Relaxed structures: I4/m Ta4N5(100) on R-3m BaGeF6(11-20)

3 cells of Ta4N5(100) on 3 of BaGeF6(11-20), with [010] along [0001]; the film is strained by +3.1% and −1.5% in the plane and −0.5% along its normal. The learned potential PET-MAD placed the film on the substrate, for up to three pairs of terminations. DFT then relaxed up to 6 Å on each side of the interface, with the rest of the substrate held and the rest of the film rigid, and the same atoms of each slab alone.

The interface (15 Ba, 90 F, 15 Ge, 60 N and 48 Ta atoms), relaxed in r2SCAN+rVV10:
228
Lattice="3.4507 6.157 0 -10.9857 6.157 0 0 0 46.08" pbc="T T F"
F -4.206 2.369 6.991
F 0.606 2.369 6.991
F -1.97 3.779 6.989
F -5.568 8.526 6.991
F -8.143 9.936 6.989
F -3.331 9.936 6.989
F -2.259 1.449 8.202
Ge -3.086 3.074 8.175
F -3.91 4.699 8.205
F 0.902 4.699 8.205
F -8.432 7.606 8.202
F -3.62 7.606 8.202
Ge -9.259 9.231 8.175
Ge -4.447 9.231 8.175
F -5.272 10.856 8.205
Ba -6.171 6.154 8.342
Ba -1.359 6.154 8.342
Ba -7.533 12.311 8.342
F -4.194 2.46 9.486
F 0.618 2.46 9.486
F -1.975 3.693 9.483
F -5.555 8.617 9.486
F -8.148 9.85 9.483
F -3.336 9.85 9.483
F -9.729 5.569 10.691
F -4.917 5.569 10.691
F -0.105 5.569 10.691
F -7.429 6.743 10.69
F -2.617 6.743 10.69
F 2.195 6.743 10.69
Ba -0.681 3.077 11.881
F -7.849 4.512 11.938
F -3.037 4.512 11.938
F 1.775 4.512 11.938
F -9.308 7.798 11.936
F -4.496 7.798 11.936
F 0.316 7.798 11.936
Ba -6.855 9.234 11.881
Ba -2.043 9.234 11.881
Ge -8.579 6.155 11.951
Ge -3.767 6.155 11.951
Ge 1.046 6.155 11.951
F -9.739 5.57 13.192
F -4.926 5.57 13.192
F -0.114 5.57 13.192
F -7.421 6.744 13.192
F -2.608 6.744 13.192
F 2.204 6.744 13.192
F -4.246 2.491 14.32
F 0.566 2.491 14.32
F -1.928 3.666 14.32
F -5.607 8.648 14.32
F -8.101 9.823 14.32
F -3.289 9.823 14.32
Ba 0 0 15.574
F -2.351 1.429 15.574
Ge -3.087 3.078 15.574
Ge 1.725 3.078 15.574
F -3.822 4.727 15.574
F 0.99 4.728 15.574
Ba -6.174 6.157 15.574
Ba -1.361 6.157 15.574
F -8.525 7.586 15.574
F -3.713 7.587 15.574
Ge -4.448 9.235 15.574
F -5.184 10.884 15.574
F -4.246 2.491 16.828
F 0.566 2.491 16.828
F -1.928 3.666 16.828
F -5.607 8.648 16.828
F -8.101 9.823 16.828
F -3.289 9.823 16.828
F -9.739 5.57 17.955
F -4.926 5.57 17.955
F -0.114 5.57 17.955
F -7.421 6.744 17.955
F -2.608 6.744 17.955
F 2.204 6.744 17.955
Ba -0.679 3.07 19.227
F -7.866 4.503 19.192
F -3.032 4.505 19.217
F 1.778 4.515 19.177
Ge -8.577 6.154 19.203
Ge -3.768 6.153 19.204
Ge 1.04 6.153 19.201
F -9.318 7.8 19.226
F -4.494 7.803 19.208
F 0.315 7.792 19.18
Ba -6.849 9.229 19.228
Ba -2.073 9.248 19.209
F -9.746 5.57 20.449
F -4.933 5.582 20.441
F -7.405 6.731 20.43
F -0.086 5.547 20.483
F -2.627 6.715 20.476
F 2.193 6.746 20.46
F -0.811 8.482 21.448
F -6.73 3.786 21.593
F -5.555 8.779 21.634
F -8.294 9.928 21.558
F -1.97 3.519 21.678
F 0.526 2.391 21.762
F -3.941 4.607 22.735
F -8.327 7.633 22.7
Ge -3.267 2.931 22.788
F -8.653 4.885 22.845
Ba 3.399 6.073 22.785
Ba -1.485 6.008 22.913
Ba -6.068 6.342 22.871
F 0.994 7.458 22.924
F -3.625 7.758 22.939
Ge -9.215 9.163 22.916
Ge -4.398 9.415 22.899
F 0.792 4.508 23.126
F -1.054 8.475 23.908
F -6.677 4.012 24.05
F -5.509 8.843 24.147
F -8.054 9.85 24.057
F 0.884 2.05 24.23
F -2.249 3.551 24.173
N -8.156 6.31 26.027
N -4.539 4.353 26.076
N -0.91 2.187 26.226
Ta -2.733 3.363 26.333
Ta -9.939 7.417 26.327
Ta -6.372 5.243 26.375
N -7.601 11.763 26.502
N -0.228 7.627 26.571
N -3.933 9.645 26.639
Ta -1.979 8.743 27.025
Ta -5.757 10.816 27.013
Ta 1.61 6.664 27.053
N 0.569 4.832 27.325
Ta -1.203 5.959 27.417
N -3.145 6.84 27.415
N -6.767 8.849 27.352
Ta -8.556 10.012 27.425
Ta -4.848 8.074 27.456
Ta -0.349 3.124 27.997
Ta -4.125 4.929 28.13
N -5.935 6.099 28.13
Ta -7.864 7.071 28.067
N -2.235 4.035 28.19
N -9.634 8.121 28.238
N -1.489 1.143 28.847
N -5.165 3.16 28.885
N -8.819 5.254 28.852
Ta 0.952 5.502 29.49
N -1.005 6.293 29.514
Ta -2.701 7.532 29.519
N -4.665 8.358 29.509
Ta -6.367 9.636 29.468
N -8.337 10.385 29.513
N -0.115 3.592 30.145
N -3.751 5.713 30.204
N -7.403 7.736 30.155
Ta -2.013 4.533 30.32
Ta -5.655 6.585 30.316
Ta -9.309 8.614 30.328
Ta -1.153 1.726 30.737
Ta -4.771 3.842 30.777
Ta -8.471 5.886 30.771
N -3.031 2.656 30.905
N -6.697 4.727 30.907
N -10.376 6.762 30.904
N 1.303 6.125 31.597
Ta -0.655 6.927 31.554
N -2.359 8.178 31.597
Ta -4.317 8.979 31.554
N -6.021 10.23 31.597
Ta -7.979 11.032 31.554
N -1.612 5.203 32.247
N -5.274 7.256 32.247
N -8.936 9.308 32.247
N -0.869 2.233 32.895
Ta -2.575 3.479 32.936
N -4.531 4.286 32.895
Ta -6.236 5.531 32.936
N -8.193 6.338 32.895
Ta -9.898 7.584 32.936
N -0.202 7.728 33.554
N -3.864 9.78 33.554
N -7.525 11.833 33.554
Ta 1.567 6.587 33.73
Ta -2.094 8.64 33.73
Ta -5.756 10.692 33.73
Ta -1.242 5.86 34.199
Ta -4.904 7.913 34.199
Ta -8.566 9.965 34.199
N 0.535 4.738 34.252
N -3.127 6.791 34.252
N -6.789 8.843 34.252
Ta -0.482 2.926 34.91
Ta -4.144 4.978 34.91
Ta -7.806 7.031 34.91
N -2.233 4.096 35.006
N -5.895 6.149 35.006
N -9.557 8.201 35.006
N -1.477 1.154 35.636
N -5.139 3.207 35.636
N -8.801 5.259 35.636
Ta 0.991 5.553 36.307
Ta -2.671 7.605 36.307
Ta -6.332 9.658 36.307
N -0.955 6.374 36.382
N -4.617 8.427 36.382
N -8.279 10.479 36.382
N -0.093 3.622 36.986
N -3.755 5.674 36.986
N -7.417 7.726 36.986
Ta -1.136 1.756 37.447
Ta -4.798 3.809 37.447
Ta -8.46 5.861 37.447
Ta -1.937 4.624 37.503
Ta -5.599 6.676 37.503
Ta -9.261 8.728 37.503
N -2.93 2.845 37.978
N -6.592 4.897 37.978
N -10.254 6.949 37.978
Ta -0.54 7.117 38.219
Ta -4.202 9.169 38.219
Ta -7.864 11.222 38.219
N 1.384 6.251 38.352
N -2.277 8.304 38.352
N -5.939 10.356 38.352
N -1.414 5.556 39.013
N -5.076 7.609 39.013
N -8.737 9.661 39.013

The strained slab of I4/m Ta4N5(100) alone (60 N and 48 Ta atoms), relaxed in r2SCAN+rVV10:
108
Lattice="3.4507 6.157 0 -10.9857 6.157 0 0 0 26.88" pbc="T T F"
N -1.316 2.088 7
N -4.978 4.14 7
N -8.64 6.192 7
Ta 0.512 1.057 7.276
Ta -3.15 3.11 7.276
Ta -6.811 5.162 7.276
N 2.959 5.424 7.452
N -0.703 7.476 7.452
N -4.365 9.528 7.452
Ta 1.174 6.532 7.936
Ta -2.488 8.584 7.936
Ta -6.149 10.636 7.936
N 0.117 4.645 8.206
N -3.545 6.698 8.206
N -7.207 8.751 8.205
Ta 2.028 3.762 8.368
Ta -1.634 5.814 8.367
Ta -5.296 7.866 8.367
Ta -0.857 2.907 8.947
Ta -4.519 4.96 8.947
Ta -8.18 7.013 8.947
N 0.943 1.826 9.089
N -2.719 3.878 9.089
N -6.381 5.93 9.089
N 1.529 7.164 9.755
N -2.133 9.216 9.755
N -5.795 11.268 9.755
N 2.219 4.105 10.418
Ta 0.516 5.36 10.385
N -1.443 6.157 10.418
Ta -3.146 7.412 10.384
N -5.105 8.209 10.418
Ta -6.808 9.463 10.385
N -0.527 3.496 11.069
N -4.189 5.548 11.069
N -7.851 7.601 11.069
Ta 1.23 2.337 11.221
Ta -2.432 4.389 11.221
Ta -6.094 6.442 11.221
Ta -1.57 1.635 11.645
Ta -5.232 3.687 11.644
Ta -8.894 5.739 11.644
N 0.189 0.479 11.806
N -3.473 2.532 11.806
N -7.135 4.584 11.806
Ta 2.574 4.746 12.446
Ta -1.088 6.798 12.446
Ta -4.75 8.85 12.446
N 0.87 5.996 12.489
N -2.792 8.049 12.489
N -6.453 10.101 12.489
N 1.617 3.022 13.138
N -2.045 5.075 13.138
N -5.707 7.127 13.138
Ta 0.655 1.298 13.828
N -1.301 2.105 13.787
Ta -3.007 3.35 13.828
N -4.963 4.157 13.787
Ta -6.669 5.403 13.828
N -8.625 6.209 13.787
N 3.028 5.547 14.446
N -0.634 7.599 14.446
N -4.296 9.652 14.446
Ta 1.135 6.459 14.621
Ta -2.527 8.511 14.621
Ta -6.189 10.563 14.621
Ta 1.987 3.679 15.09
N 0.103 4.609 15.144
Ta -1.675 5.732 15.09
N -3.559 6.662 15.144
Ta -5.336 7.784 15.09
N -7.221 8.714 15.144
Ta -0.915 2.797 15.801
Ta -4.577 4.85 15.801
Ta -8.239 6.902 15.801
N 0.996 1.915 15.897
N -2.666 3.968 15.897
N -6.328 6.02 15.897
N 1.541 7.182 16.528
N -2.12 9.235 16.528
N -5.782 11.287 16.528
Ta 0.559 5.424 17.199
Ta -3.103 7.477 17.199
Ta -6.765 9.529 17.199
N 2.274 4.193 17.274
N -1.388 6.245 17.274
N -5.05 8.298 17.274
N -0.526 3.493 17.878
N -4.187 5.545 17.878
N -7.849 7.598 17.878
Ta -1.569 1.628 18.339
Ta -5.231 3.68 18.339
Ta -8.893 5.732 18.339
Ta 1.292 2.443 18.395
Ta -2.369 4.495 18.395
Ta -6.031 6.547 18.395
N 0.3 0.663 18.869
N -3.362 2.716 18.869
N -7.024 4.768 18.869
Ta 2.69 4.936 19.11
Ta -0.972 6.988 19.11
Ta -4.634 9.04 19.11
N 0.952 6.122 19.244
N -2.71 8.175 19.244
N -6.372 10.227 19.244
N 1.816 3.375 19.904
N -1.846 5.428 19.904
N -5.508 7.48 19.904

The interface (15 Ba, 90 F, 15 Ge, 60 N and 48 Ta atoms), relaxed in r2SCAN+rVV10:
228
Lattice="3.4507 6.157 0 -10.9857 6.157 0 0 0 44.8" pbc="T T F"
F -4.206 2.369 6.556
F 0.606 2.369 6.556
F -1.97 3.779 6.554
F -5.568 8.526 6.556
F -8.143 9.936 6.554
F -3.331 9.936 6.554
Ge -3.086 3.074 7.74
Ge -9.259 9.231 7.74
Ge -4.447 9.231 7.74
F -2.259 1.449 7.767
F -3.91 4.699 7.77
F 0.902 4.699 7.77
F -8.432 7.606 7.767
F -3.62 7.606 7.767
F -5.272 10.856 7.77
Ba -6.171 6.154 7.906
Ba -1.359 6.154 7.906
Ba -7.533 12.311 7.906
F -1.975 3.693 9.048
F -8.148 9.85 9.048
F -3.336 9.85 9.048
F -4.194 2.46 9.051
F 0.618 2.46 9.051
F -5.555 8.617 9.051
F -9.729 5.569 10.256
F -4.917 5.569 10.256
F -0.105 5.569 10.256
F -7.429 6.743 10.255
F -2.617 6.743 10.255
F 2.195 6.743 10.255
Ba -0.681 3.077 11.446
Ba -6.855 9.234 11.446
Ba -2.043 9.234 11.446
F -7.849 4.512 11.503
F -3.037 4.512 11.503
F 1.775 4.512 11.503
Ge -8.579 6.155 11.516
Ge -3.767 6.155 11.516
Ge 1.046 6.155 11.516
F -9.308 7.798 11.501
F -4.496 7.798 11.501
F 0.316 7.798 11.501
F -9.739 5.57 12.757
F -4.926 5.57 12.757
F -0.114 5.57 12.757
F -7.421 6.744 12.757
F -2.608 6.744 12.757
F 2.204 6.744 12.757
F -4.246 2.491 13.884
F 0.566 2.491 13.884
F -1.928 3.666 13.884
F -5.607 8.648 13.884
F -8.101 9.823 13.884
F -3.289 9.823 13.884
Ba 0 0 15.138
F -2.351 1.429 15.138
Ge -3.087 3.078 15.138
Ge 1.725 3.078 15.138
F -3.822 4.727 15.138
F 0.99 4.728 15.138
Ba -6.174 6.157 15.138
Ba -1.361 6.157 15.138
F -8.525 7.586 15.138
F -3.713 7.587 15.138
Ge -4.448 9.235 15.138
F -5.184 10.884 15.138
F -4.246 2.491 16.392
F 0.566 2.491 16.392
F -1.928 3.666 16.392
F -5.607 8.648 16.392
F -8.101 9.823 16.392
F -3.289 9.823 16.392
F -9.739 5.57 17.52
F -4.926 5.57 17.52
F -0.114 5.57 17.52
F -7.421 6.744 17.52
F -2.608 6.744 17.52
F 2.204 6.744 17.52
F -7.821 4.471 18.641
F -3.038 4.477 18.707
F 1.796 4.476 18.749
Ba -6.857 9.193 18.715
Ba -0.708 3.089 18.777
Ge -8.568 6.096 18.764
Ge -3.728 6.138 18.775
Ge 1.065 6.127 18.791
F -4.491 7.769 18.811
Ba -2.033 9.226 18.781
F -9.32 7.727 18.872
F 0.327 7.778 18.868
F -7.328 6.663 19.95
F -2.521 6.718 19.972
F 2.26 6.666 20.035
F -6.245 11.538 19.979
F -4.817 5.546 20.078
F -0.023 5.531 20.082
F -6.774 3.993 20.971
F -5.555 8.922 21.053
F 0.149 2.709 21.221
F -2.114 4.045 21.188
F -8.266 9.431 21.265
F -4.35 2.9 21.744
F -9.119 7.12 21.691
F -3.54 7.854 22.094
Ba -6.143 6.432 22.254
Ge -4.316 9.466 22.298
Ge -9.514 8.692 22.363
F -2.299 1.735 22.511
F -8.598 4.893 22.492
Ba -7.678 11.748 22.466
Ge -2.883 3.423 22.635
F -3.622 5.078 22.926
Ba -1.371 6.669 22.931
F 1.224 4.147 23.028
F -6.543 4.009 23.416
F -8.099 8.255 23.533
F -5.382 8.72 23.471
F 0.395 1.723 23.586
F -1.356 3.922 23.555
F -3.663 2.947 24.239
N 0.359 6.033 25.02
N -3.168 7.945 25.044
N -6.988 10.27 25.036
N -2.414 5.303 25.595
N -6.082 7.289 25.553
Ta -7.791 8.576 25.645
N 1.257 3.26 25.668
Ta -0.555 4.371 25.717
Ta -4.163 6.402 25.783
N -1.519 2.518 26.135
N -5.238 4.579 26.112
N -8.842 6.689 26.123
Ta -3.351 3.592 26.42
Ta 0.349 1.575 26.497
Ta -7.035 5.673 26.511
Ta 0.893 6.912 26.567
Ta -2.74 8.924 26.555
Ta -6.416 11.056 26.618
N 2.689 5.856 27.012
N -0.955 7.87 27.019
N -4.6 9.93 26.971
Ta 1.68 3.962 27.632
N -0.088 5.105 27.608
Ta -2.029 5.927 27.647
N -3.766 7.165 27.623
Ta -5.69 8.103 27.584
N -7.427 9.245 27.612
N 0.643 2.129 28.329
N -3.035 4.163 28.313
N -6.695 6.253 28.325
N 1.165 7.387 28.936
N -2.491 9.433 28.929
N -6.152 11.495 28.939
Ta -4.012 2.437 29.042
Ta -0.387 0.331 29.075
Ta -7.703 4.419 29.069
N 2.079 4.73 29.726
N -1.584 6.763 29.695
N -5.241 8.804 29.689
Ta 0.169 5.637 29.773
Ta -3.455 7.671 29.779
Ta -7.137 9.735 29.776
Ta 1.053 2.873 30.215
Ta -2.623 4.899 30.219
Ta -6.28 6.974 30.206
N -0.852 3.764 30.409
N -4.514 5.816 30.409
N -8.176 7.869 30.409
Ta -1.936 1.856 31.027
Ta -5.598 3.909 31.027
Ta -9.259 5.961 31.027
N 0.022 1.055 31.07
N -3.639 3.107 31.07
N -7.301 5.159 31.07
N 0.558 6.29 31.72
N -3.104 8.342 31.72
N -6.766 10.395 31.72
N 1.301 3.32 32.368
Ta -0.404 4.566 32.41
N -2.361 5.372 32.368
Ta -4.066 6.618 32.41
N -6.022 7.425 32.368
Ta -7.728 8.67 32.41
N -1.473 2.667 33.016
N -5.135 4.719 33.016
N -8.797 6.772 33.016
Ta 0.29 1.517 33.204
Ta -3.372 3.57 33.204
Ta -7.034 5.622 33.204
Ta 0.949 6.985 33.64
Ta -2.713 9.037 33.64
Ta -6.374 11.089 33.64
N 2.701 5.819 33.787
N -0.961 7.871 33.787
N -4.623 9.923 33.787
Ta 1.662 3.971 34.426
N -0.069 5.173 34.437
Ta -2 6.024 34.426
N -3.731 7.225 34.437
Ta -5.662 8.076 34.426
N -7.393 9.278 34.437
N 0.668 2.196 35.103
N -2.994 4.248 35.103
N -6.655 6.301 35.103
Ta -0.32 0.43 35.842
N -2.191 1.385 35.815
Ta -3.982 2.482 35.842
N -5.853 3.437 35.815
Ta -7.644 4.535 35.842
N -9.514 5.489 35.815
Ta 0.163 5.585 36.416
Ta -3.499 7.638 36.416
Ta -7.161 9.69 36.416
N 2.091 4.734 36.586
N -1.571 6.786 36.586
N -5.232 8.839 36.586
Ta 1.04 2.853 36.92
Ta -2.622 4.905 36.92
Ta -6.284 6.957 36.92
N -0.743 3.963 37.369
N -4.405 6.015 37.369
N -8.067 8.068 37.369
Ta -1.732 2.208 37.612
Ta -5.393 4.261 37.612
Ta -9.055 6.313 37.612
N 0.084 1.146 37.886
N -3.578 3.198 37.886
N -7.24 5.25 37.886

The strained slab of I4/m Ta4N5(100) alone (60 N and 48 Ta atoms), relaxed in r2SCAN+rVV10:
108
Lattice="3.4507 6.157 0 -10.9857 6.157 0 0 0 26.88" pbc="T T F"
N 0.223 6.425 7.057
N -3.439 8.477 7.057
N -7.101 10.53 7.057
N 1.064 3.632 7.615
N -2.598 5.684 7.615
N -6.26 7.737 7.615
Ta -0.666 4.838 7.753
Ta -4.328 6.89 7.753
Ta -7.99 8.942 7.753
N -1.715 2.966 8.113
N -5.377 5.018 8.113
N -9.039 7.071 8.113
Ta 0.14 1.983 8.532
Ta -3.522 4.035 8.532
Ta -7.184 6.088 8.532
Ta 0.728 7.325 8.585
Ta -2.934 9.378 8.585
Ta -6.596 11.43 8.585
N 2.537 6.26 9.027
N -1.125 8.312 9.027
N -4.787 10.365 9.027
Ta 1.49 4.391 9.643
N -0.272 5.54 9.639
Ta -2.172 6.443 9.643
N -3.934 7.592 9.639
Ta -5.834 8.495 9.643
N -7.596 9.644 9.639
N 0.461 2.554 10.352
N -3.201 4.607 10.352
N -6.863 6.659 10.352
N -2.454 1.65 10.963
N -6.116 3.703 10.963
N -9.778 5.755 10.963
Ta -0.554 0.748 11.1
Ta -4.216 2.801 11.1
Ta -7.878 4.853 11.1
N 1.905 5.132 11.737
N -1.757 7.185 11.737
N -5.419 9.237 11.737
Ta 0.016 6.054 11.809
Ta -3.646 8.106 11.809
Ta -7.308 10.158 11.809
Ta 0.874 3.288 12.242
Ta -2.788 5.34 12.242
Ta -6.45 7.392 12.242
N -1.025 4.187 12.438
N -4.686 6.239 12.438
N -8.348 8.292 12.438
N -0.15 1.477 13.098
Ta -2.108 2.279 13.055
N -3.812 3.53 13.098
Ta -5.77 4.331 13.055
N -7.474 5.582 13.098
Ta -9.432 6.384 13.055
N 0.386 6.713 13.748
N -3.276 8.765 13.748
N -6.938 10.817 13.748
N 1.129 3.743 14.396
Ta -0.576 4.988 14.438
N -2.533 5.795 14.396
Ta -4.238 7.041 14.438
N -6.195 7.847 14.396
Ta -7.9 9.093 14.438
N -1.645 3.09 15.044
N -5.307 5.142 15.044
N -8.969 7.194 15.044
Ta 0.118 1.94 15.232
Ta -3.544 3.992 15.232
Ta -7.206 6.045 15.232
Ta 0.777 7.408 15.668
Ta -2.885 9.46 15.668
Ta -6.547 11.512 15.668
N 2.529 6.241 15.815
N -1.133 8.294 15.815
N -4.795 10.346 15.815
Ta 1.489 4.394 16.454
N -0.241 5.596 16.466
Ta -2.172 6.446 16.454
N -3.903 7.648 16.466
Ta -5.834 8.499 16.454
N -7.565 9.701 16.466
N 0.496 2.619 17.131
N -3.166 4.671 17.131
N -6.828 6.724 17.131
N -2.363 1.807 17.843
N -6.025 3.86 17.843
N -9.687 5.912 17.843
Ta -0.492 0.853 17.87
Ta -4.154 2.905 17.87
Ta -7.816 4.958 17.87
Ta -0.01 6.008 18.444
Ta -3.672 8.061 18.444
Ta -7.333 10.113 18.444
N 1.919 5.157 18.615
N -1.743 7.209 18.615
N -5.405 9.261 18.615
Ta 0.868 3.275 18.948
Ta -2.794 5.328 18.948
Ta -6.456 7.38 18.948
N -0.915 4.386 19.397
N -4.577 6.438 19.397
N -8.239 8.491 19.397
Ta -1.904 2.631 19.64
Ta -5.566 4.684 19.64
Ta -9.228 6.736 19.64
N -0.089 1.569 19.914
N -3.751 3.621 19.914
N -7.412 5.673 19.914
